Relaxed structures: Mg2AgInSe4

In Mg2AgInSe4, one Ag atom in 4 was replaced by Cu or Pb. All runs used one cell of 32 atoms, in which the atoms and the lattice relaxed.

Mg2AgInSe4 (Cm), relaxed in r2SCAN:
{"group": "Cm", "cell": {"a": 15.524, "b": 4.257, "c": 7.388, "beta": 117.25}, "sites": [["Ag", "2a", 0.4996, 0.5, 0.9999], ["In", "2a", 0.0207, 0.5, 0.4803], ["Mg", "2a", 0.26, 0, 0.9062], ["Mg", "2a", 0.2696, 0.5, 0.4247], ["Se", "2a", 0.069, 0, 0.7195], ["Se", "2a", 0.0844, 0.5, 0.2186], ["Se", "2a", 0.3114, 0.5, 0.7985], ["Se", "2a", 0.3284, 0, 0.3049]]}

Cu substituting for Ag in Mg2AgInSe4 (Cm), 1 in 4, relaxed in r2SCAN:
32
Lattice="-3.3981 -4.2435 6.506 -3.3981 4.2435 6.506 -12.0684 4.2435 -6.5081" pbc="T T T"
Se -5.678 2.109 -1.798
Se -13.482 4.243 -1.791
Se -9.982 2.116 -1.354
Mg -11.135 4.243 -0.641
Ag -7.75 2.137 -0.02
Ag -15.463 4.243 0.136
Se -14.969 1.967 1.333
Se -14.969 6.52 1.333
Se -7.181 0 1.405
Se -7.184 4.243 1.449
Se -11.409 0 1.986
Se -3.711 2.126 1.982
Se -11.472 4.243 1.96
Mg -12.79 2.1 2.695
Mg -12.79 6.387 2.695
Mg -5.01 0 2.762
In -16.796 2.111 3.132
In -9.092 4.243 3.123
In -16.796 6.376 3.132
In -9.02 0 3.15
Se -9.076 2.135 4.708
Se -16.916 4.243 4.744
Se -5.601 0 5.213
Se -13.38 2.128 5.151
Se -5.418 4.243 5.306
Mg -6.724 -2.149 5.898
Mg -6.724 2.149 5.898
Mg -14.539 4.243 5.89
Ag -11.148 2.106 6.486
Cu -18.748 4.243 6.461
Se -7.109 2.118 8.488
Mg -8.404 0 9.31

Cu substituting for Ag in Mg2AgInSe4 (Cm), 1 in 4, relaxed in PBEsol:
32
Lattice="-3.3874 -4.2319 6.4663 -3.3874 4.2319 6.4663 -11.9699 4.2319 -6.4368" pbc="T T T"
Se -5.666 2.103 -1.762
Se -13.414 4.232 -1.736
Se -9.891 2.109 -1.308
Mg -11.058 4.232 -0.617
Ag -7.677 2.125 0.001
Ag -15.33 4.232 0.17
Se -14.869 1.965 1.32
Se -14.869 6.499 1.32
Se -7.132 0 1.375
Se -7.145 4.232 1.407
Se -11.334 0 1.998
Se -3.694 2.121 1.976
Se -11.4 4.232 1.968
Mg -12.7 2.095 2.705
Mg -12.7 6.368 2.705
Mg -4.973 0 2.761
In -8.949 0 3.147
In -16.674 2.107 3.148
In -9.025 4.232 3.115
In -16.674 6.357 3.148
Se -9.054 2.129 4.704
Se -16.831 4.232 4.761
Se -5.556 0 5.21
Se -13.278 2.123 5.158
Se -5.384 4.232 5.29
Mg -6.7 -2.145 5.866
Mg -6.7 2.145 5.866
Mg -14.451 4.232 5.88
Ag -11.065 2.107 6.468
Cu -18.621 4.232 6.453
Se -7.082 2.111 8.442
Mg -8.367 0 9.258

Pb substituting for Ag in Mg2AgInSe4 (Cm), 1 in 4, relaxed in r2SCAN:
32
Lattice="-3.2799 -4.3669 6.5418 -3.2799 4.3669 6.5418 -12.1859 4.3669 -6.823" pbc="T T T"
Se -13.42 4.367 -2.111
Se -5.758 2.182 -2.044
Se -10.019 2.169 -1.433
Mg -11.125 4.367 -0.773
Ag -7.737 2.14 -0.149
Pb -0.166 0 0.312
Se -7.113 4.367 1.115
Se -7.129 0 1.247
Se -14.797 2.447 1.342
Se -14.797 6.287 1.342
Se -11.319 4.367 1.85
Se -11.436 0 1.886
Se -3.607 2.16 1.853
Mg -4.951 0 2.603
Mg -12.591 2.237 2.676
Mg -12.591 6.497 2.676
In -8.996 0 2.998
In -16.779 2.217 3.017
In -8.874 4.367 2.975
In -16.779 6.516 3.017
Se -9.037 2.185 4.498
Se -16.798 4.367 4.603
Se -5.71 4.367 4.897
Se -5.529 0 5.096
Se -13.299 2.198 5.109
Mg -6.743 -2.16 5.738
Mg -6.743 2.16 5.738
Mg -14.405 4.367 5.827
Ag -3.318 0 6.444
Ag -11.017 2.227 6.393
Se -6.887 2.207 8.395
Mg -8.226 0 9.002

Pb substituting for Ag in Mg2AgInSe4 (Cm), 1 in 4, relaxed in PBEsol:
32
Lattice="-3.265 -4.3555 6.5041 -3.265 4.3555 6.5041 -12.0347 4.3555 -6.7356" pbc="T T T"
Se -13.296 4.356 -2.051
Se -5.727 2.178 -2.013
Se -9.909 2.158 -1.365
Mg -11.012 4.356 -0.724
Ag -7.637 2.137 -0.129
Pb -0.219 0 0.348
Se -7.031 4.356 1.067
Se -7.058 0 1.208
Se -14.634 2.46 1.349
Se -14.634 6.252 1.349
Se -11.338 0 1.918
Se -3.565 2.147 1.854
Se -11.187 4.356 1.879
Mg -4.899 0 2.604
Mg -12.442 2.24 2.719
Mg -12.442 6.471 2.719
In -8.897 0 2.987
In -8.738 4.356 2.981
In -16.581 2.22 3.05
In -16.581 6.491 3.05
Se -8.992 2.177 4.491
Se -16.69 4.356 4.634
Se -5.686 4.356 4.865
Se -5.476 0 5.092
Se -13.174 2.198 5.139
Mg -6.701 -2.15 5.721
Mg -6.701 2.15 5.721
Mg -14.305 4.356 5.836
Ag -3.282 0 6.402
Ag -10.902 2.219 6.375
Se -6.83 2.208 8.358
Mg -8.143 0 8.948
